Relaxed surfaces of Y2Ga2ZnO7 (Pnnm)

Miller indices refer to the conventional cell with roughly a = 6.0 Å, b = 28.5 Å, c = 3.5 Å. A slab's termination, or an adsorbate's site, needn't be the most stable one. Unless it was free, the lattice is the bulk crystal's, which may come from another functional.

A (010) slab with H2O added as an adsorbate (16 Ga, 2 H, 57 O, 16 Y and 8 Zn atoms), relaxed in r2SCAN with the first 28 atoms held:
99
Lattice="-6.9431 0 0 -3.4715 -6.0246 0 0 0 41.7894" pbc="T T F"
O -8.683 -5.099 6.293
O -5.211 -5.099 6.294
O -6.946 -1.779 6.562
O -3.474 -1.78 6.561
Ga -5.21 -0.892 6.728
Ga -1.739 -0.892 6.728
Zn -6.947 -4.232 6.757
Zn -3.476 -4.23 6.756
O -5.209 -0.865 8.598
O -1.738 -0.866 8.598
O -6.946 -4.065 8.701
O -3.473 -4.065 8.701
Y -6.945 -1.977 9.471
Y -3.474 -1.977 9.473
Y -8.681 -4.983 9.9
Y -5.209 -4.982 9.899
O -5.209 -2.849 10.71
O -1.737 -2.85 10.71
O -6.945 -0.109 10.737
O -3.474 -0.109 10.737
O -8.68 -4.964 12.399
O -5.209 -4.963 12.392
Ga -6.943 -5.974 12.617
Ga -3.475 -5.974 12.616
Ga -5.209 -2.963 12.595
Ga -1.737 -2.962 12.592
O -6.944 -1.95 12.815
O -3.474 -1.95 12.815
O -6.957 -5.85 14.5
O -3.49 -5.85 14.499
O -8.694 -3.122 14.472
O -5.222 -3.124 14.474
Y -6.967 -1.961 15.314
Y -3.495 -1.961 15.314
Y -8.703 -4.978 15.726
Y -5.231 -4.978 15.733
O -5.241 -1.046 16.474
O -1.769 -1.048 16.473
O -3.496 -3.867 16.65
O -6.97 -3.867 16.651
Zn -5.266 -0.995 18.43
Zn -1.794 -0.996 18.428
Ga -6.985 -3.953 18.522
Ga -3.51 -3.953 18.521
O -8.716 -4.925 18.571
O -5.245 -4.925 18.568
O -7.003 -2.012 18.81
O -3.528 -2.012 18.807
O -6.96 -3.987 20.479
O -3.489 -3.986 20.477
O -5.244 -1.075 20.715
O -1.775 -1.076 20.724
Ga -6.978 -2.046 20.769
Ga -3.508 -2.046 20.766
Zn -8.697 -5.005 20.86
Zn -5.224 -5.004 20.857
O -6.99 -2.131 22.639
O -3.524 -2.134 22.637
O -8.725 -4.955 22.814
O -5.247 -4.953 22.812
Y -5.256 -1.022 23.567
Y -1.791 -1.021 23.552
Y -6.994 -4.043 23.973
Y -3.526 -4.035 23.972
O -5.266 -2.881 24.816
O -1.799 -2.876 24.814
O -3.528 -0.152 24.787
O -7.006 -0.146 24.789
O -7.016 -4.057 26.449
O -3.55 -4.042 26.51
Ga -5.29 -3.031 26.699
Ga -1.794 -3.04 26.688
Ga -3.552 -0.02 26.686
Ga -0.061 -0.035 26.66
O -5.27 -1.038 26.88
O -1.827 -1.031 26.897
O -3.507 -5.924 28.525
O -7.033 -5.868 28.583
O -8.685 -3.173 28.564
O -5.316 -3.139 28.584
Y -5.266 -1.026 29.444
Y -1.785 -1.028 29.358
Y -3.515 -4.026 29.673
Y -7.006 -4.036 29.912
O -3.486 -1.968 30.525
O -5.178 -5.161 30.647
O -7.015 -1.928 30.569
O -8.835 -5.087 30.832
Ga -5.297 -5.147 32.503
O -6.893 -4.186 32.539
Zn -3.484 -1.912 32.49
Zn -6.949 -1.789 32.502
Ga -8.437 -5.251 32.681
O -4.008 -3.859 32.928
O -5.188 -1.042 32.866
O -1.772 -0.92 32.972
H -3.387 -4.119 33.683
O -9.064 -4.621 34.308
H -8.444 -3.987 34.678

A (010) slab with H2O added as an adsorbate (16 Ga, 2 H, 57 O, 16 Y and 8 Zn atoms), relaxed in r2SCAN with the first 28 atoms held:
99
Lattice="-6.9431 0 0 -3.4715 -6.0246 0 0 0 41.7894" pbc="T T F"
O -8.683 -5.099 6.293
O -5.211 -5.099 6.294
O -6.946 -1.779 6.562
O -3.474 -1.78 6.561
Ga -5.21 -0.892 6.728
Ga -1.739 -0.892 6.728
Zn -6.947 -4.232 6.757
Zn -3.476 -4.23 6.756
O -5.209 -0.865 8.598
O -1.738 -0.866 8.598
O -6.946 -4.065 8.701
O -3.473 -4.065 8.701
Y -6.945 -1.977 9.471
Y -3.474 -1.977 9.473
Y -8.681 -4.983 9.9
Y -5.209 -4.982 9.899
O -5.209 -2.849 10.71
O -1.737 -2.85 10.71
O -6.945 -0.109 10.737
O -3.474 -0.109 10.737
O -8.68 -4.964 12.399
O -5.209 -4.963 12.392
Ga -6.943 -5.974 12.617
Ga -3.475 -5.974 12.616
Ga -5.209 -2.963 12.595
Ga -1.737 -2.962 12.592
O -6.944 -1.95 12.815
O -3.474 -1.95 12.815
O -3.493 -5.85 14.499
O -6.955 -5.85 14.499
O -8.694 -3.121 14.471
O -5.223 -3.126 14.475
Y -6.967 -1.962 15.314
Y -3.495 -1.962 15.314
Y -8.703 -4.979 15.721
Y -5.231 -4.979 15.739
O -1.769 -1.05 16.476
O -5.241 -1.045 16.47
O -6.974 -3.868 16.649
O -3.492 -3.867 16.65
Zn -5.266 -0.996 18.425
Zn -1.795 -0.998 18.432
Ga -6.982 -3.954 18.52
Ga -3.512 -3.954 18.521
O -8.717 -4.928 18.578
O -5.245 -4.924 18.557
O -6.996 -2.014 18.808
O -3.535 -2.013 18.809
O -6.956 -3.989 20.477
O -3.493 -3.989 20.478
O -5.245 -1.078 20.731
O -1.773 -1.076 20.707
Ga -6.978 -2.049 20.766
Ga -3.508 -2.048 20.768
Zn -8.696 -5.005 20.855
Zn -5.224 -5.007 20.861
O -6.999 -2.136 22.637
O -3.515 -2.134 22.639
O -8.719 -4.953 22.81
O -5.252 -4.958 22.815
Y -5.261 -1.023 23.548
Y -1.785 -1.023 23.57
Y -6.996 -4.04 23.973
Y -3.523 -4.045 23.973
O -5.27 -2.878 24.811
O -1.794 -2.884 24.816
O -6.997 -0.153 24.786
O -3.536 -0.148 24.789
O -3.55 -4.056 26.458
O -7.017 -4.047 26.508
Ga -5.269 -3.033 26.69
Ga -1.816 -3.035 26.692
Ga -3.544 -0.038 26.667
Ga -0.07 -0.028 26.68
O -5.29 -1.037 26.89
O -1.806 -1.035 26.883
O -7.004 -5.929 28.542
O -3.532 -5.895 28.568
O -5.229 -3.147 28.574
O -1.832 -3.148 28.572
Y -5.256 -1.03 29.412
Y -1.793 -1.03 29.407
Y -6.992 -4.028 29.714
Y -3.523 -4.027 29.861
O -6.991 -1.971 30.566
O -3.51 -1.946 30.647
O -8.693 -5.123 30.668
O -5.287 -5.132 30.685
Ga -8.679 -5.168 32.53
Ga -5.271 -5.168 32.549
Zn -6.96 -1.789 32.508
Zn -3.502 -1.75 32.629
O -3.503 -4.402 32.741
O -6.984 -4.285 32.8
O -5.269 -0.927 32.962
O -1.718 -0.927 33.003
H -3.421 -3.487 34.205
O -3.479 -2.578 34.596
H -2.599 -2.345 34.916

A (010) slab with H2O added as an adsorbate (16 Ga, 2 H, 57 O, 16 Y and 8 Zn atoms), relaxed in r2SCAN with the first 28 atoms held:
99
Lattice="-6.9431 0 0 -3.4715 -6.0246 0 0 0 41.7894" pbc="T T F"
O -8.683 -5.099 6.293
O -5.211 -5.099 6.294
O -6.946 -1.779 6.562
O -3.474 -1.78 6.561
Ga -5.21 -0.892 6.728
Ga -1.739 -0.892 6.728
Zn -6.947 -4.232 6.757
Zn -3.476 -4.23 6.756
O -5.209 -0.865 8.598
O -1.738 -0.866 8.598
O -6.946 -4.065 8.701
O -3.473 -4.065 8.701
Y -6.945 -1.977 9.471
Y -3.474 -1.977 9.473
Y -8.681 -4.983 9.9
Y -5.209 -4.982 9.899
O -5.209 -2.849 10.71
O -1.737 -2.85 10.71
O -6.945 -0.109 10.737
O -3.474 -0.109 10.737
O -8.68 -4.964 12.399
O -5.209 -4.963 12.392
Ga -6.943 -5.974 12.617
Ga -3.475 -5.974 12.616
Ga -5.209 -2.963 12.595
Ga -1.737 -2.962 12.592
O -6.944 -1.95 12.815
O -3.474 -1.95 12.815
O -6.942 -5.856 14.5
O -3.476 -5.856 14.499
O -8.681 -3.126 14.471
O -5.209 -3.129 14.474
Y -6.945 -1.969 15.315
Y -3.473 -1.969 15.315
Y -8.68 -4.985 15.723
Y -5.209 -4.985 15.735
O -5.209 -1.054 16.473
O -1.737 -1.057 16.476
O -6.947 -3.878 16.651
O -3.47 -3.878 16.651
Zn -5.21 -1.012 18.428
Zn -1.738 -1.013 18.43
Ga -6.946 -3.968 18.522
Ga -3.473 -3.968 18.521
O -8.681 -4.942 18.573
O -5.21 -4.941 18.565
O -6.945 -2.027 18.812
O -3.475 -2.027 18.81
O -6.944 -3.998 20.481
O -3.474 -3.998 20.479
O -5.208 -1.084 20.725
O -1.738 -1.084 20.722
Ga -6.944 -2.057 20.77
Ga -3.474 -2.057 20.767
Zn -8.681 -5.013 20.86
Zn -5.209 -5.013 20.86
O -6.946 -2.146 22.641
O -3.473 -2.15 22.638
O -8.684 -4.969 22.815
O -5.206 -4.97 22.815
Y -5.206 -1.04 23.56
Y -1.741 -1.039 23.56
Y -6.944 -4.06 23.973
Y -3.475 -4.053 23.974
O -5.207 -2.899 24.816
O -1.74 -2.898 24.818
O -6.946 -0.165 24.79
O -3.473 -0.172 24.789
O -6.942 -4.082 26.449
O -3.478 -4.067 26.513
Ga -8.667 -3.066 26.692
Ga -5.224 -3.054 26.699
Ga -6.935 -0.061 26.661
Ga -3.484 -0.044 26.687
O -5.196 -1.063 26.885
O -1.753 -1.058 26.899
O -3.447 -5.947 28.527
O -6.973 -5.89 28.583
O -8.626 -3.195 28.567
O -5.264 -3.157 28.586
Y -5.216 -1.044 29.446
Y -1.736 -1.046 29.36
Y -3.469 -4.044 29.668
Y -6.956 -4.056 29.922
O -3.447 -1.987 30.532
O -5.13 -5.179 30.646
O -6.968 -1.945 30.567
O -8.793 -5.102 30.836
Ga -5.266 -5.167 32.5
O -6.855 -4.2 32.532
Zn -3.484 -1.926 32.494
Zn -6.929 -1.782 32.498
Ga -8.41 -5.249 32.691
O -3.991 -3.875 32.932
O -5.172 -1.036 32.898
O -1.748 -0.943 32.96
H -3.367 -4.109 33.691
O -9.019 -4.588 34.313
H -8.424 -3.911 34.648

A (010) slab (16 Ga, 56 O, 16 Y and 8 Zn atoms), relaxed in r2SCAN with the first 28 atoms held:
96
Lattice="-6.9431 0 0 -3.4715 -6.0246 0 0 0 41.7894" pbc="T T F"
O -8.683 -5.099 6.293
O -5.211 -5.099 6.294
O -6.946 -1.779 6.562
O -3.474 -1.78 6.561
Ga -5.21 -0.892 6.728
Ga -1.739 -0.892 6.728
Zn -6.947 -4.232 6.757
Zn -3.476 -4.23 6.756
O -5.209 -0.865 8.598
O -1.738 -0.866 8.598
O -6.946 -4.065 8.701
O -3.473 -4.065 8.701
Y -6.945 -1.977 9.471
Y -3.474 -1.977 9.473
Y -8.681 -4.983 9.9
Y -5.209 -4.982 9.899
O -5.209 -2.849 10.71
O -1.737 -2.85 10.71
O -6.945 -0.109 10.737
O -3.474 -0.109 10.737
O -8.68 -4.964 12.399
O -5.209 -4.963 12.392
Ga -6.943 -5.974 12.617
Ga -3.475 -5.974 12.616
Ga -5.209 -2.963 12.595
Ga -1.737 -2.962 12.592
O -6.944 -1.95 12.815
O -3.474 -1.95 12.815
O -6.941 -5.856 14.5
O -3.477 -5.856 14.499
O -8.681 -3.126 14.471
O -5.209 -3.129 14.474
Y -6.945 -1.969 15.315
Y -3.473 -1.969 15.315
Y -8.681 -4.985 15.723
Y -5.209 -4.985 15.737
O -5.209 -1.054 16.472
O -1.738 -1.057 16.476
O -6.948 -3.877 16.651
O -3.47 -3.877 16.651
Zn -5.21 -1.01 18.427
Zn -1.738 -1.013 18.432
Ga -6.946 -3.967 18.522
Ga -3.474 -3.967 18.522
O -8.682 -4.941 18.574
O -5.211 -4.939 18.562
O -6.944 -2.026 18.809
O -3.477 -2.026 18.809
O -6.944 -3.996 20.48
O -3.478 -3.996 20.479
O -5.211 -1.083 20.725
O -1.74 -1.082 20.715
Ga -6.947 -2.055 20.768
Ga -3.476 -2.055 20.768
Zn -8.683 -5.009 20.859
Zn -5.212 -5.012 20.862
O -6.951 -2.145 22.639
O -3.474 -2.145 22.639
O -8.684 -4.966 22.814
O -5.212 -4.969 22.817
Y -5.212 -1.037 23.556
Y -1.741 -1.037 23.566
Y -6.948 -4.053 23.975
Y -3.476 -4.053 23.975
O -5.213 -2.894 24.816
O -1.741 -2.896 24.819
O -6.946 -0.167 24.791
O -3.479 -0.167 24.79
O -6.948 -4.072 26.474
O -3.478 -4.072 26.475
Ga -8.685 -3.06 26.698
Ga -5.213 -3.059 26.696
Ga -6.948 -0.048 26.674
Ga -3.477 -0.048 26.674
O -5.212 -1.059 26.896
O -1.742 -1.059 26.893
O -6.949 -5.913 28.554
O -3.477 -5.914 28.553
O -8.684 -3.172 28.58
O -5.214 -3.172 28.58
Y -5.213 -1.04 29.391
Y -1.742 -1.04 29.393
Y -6.949 -4.045 29.818
Y -3.478 -4.045 29.817
O -6.949 -1.957 30.589
O -3.477 -1.958 30.589
O -8.686 -5.156 30.693
O -5.212 -5.156 30.693
Zn -6.948 -1.792 32.535
Zn -3.477 -1.795 32.535
Ga -8.686 -5.129 32.562
Ga -5.213 -5.13 32.562
O -6.949 -4.241 32.727
O -3.478 -4.239 32.731
O -5.213 -0.921 32.997
O -1.741 -0.922 32.997
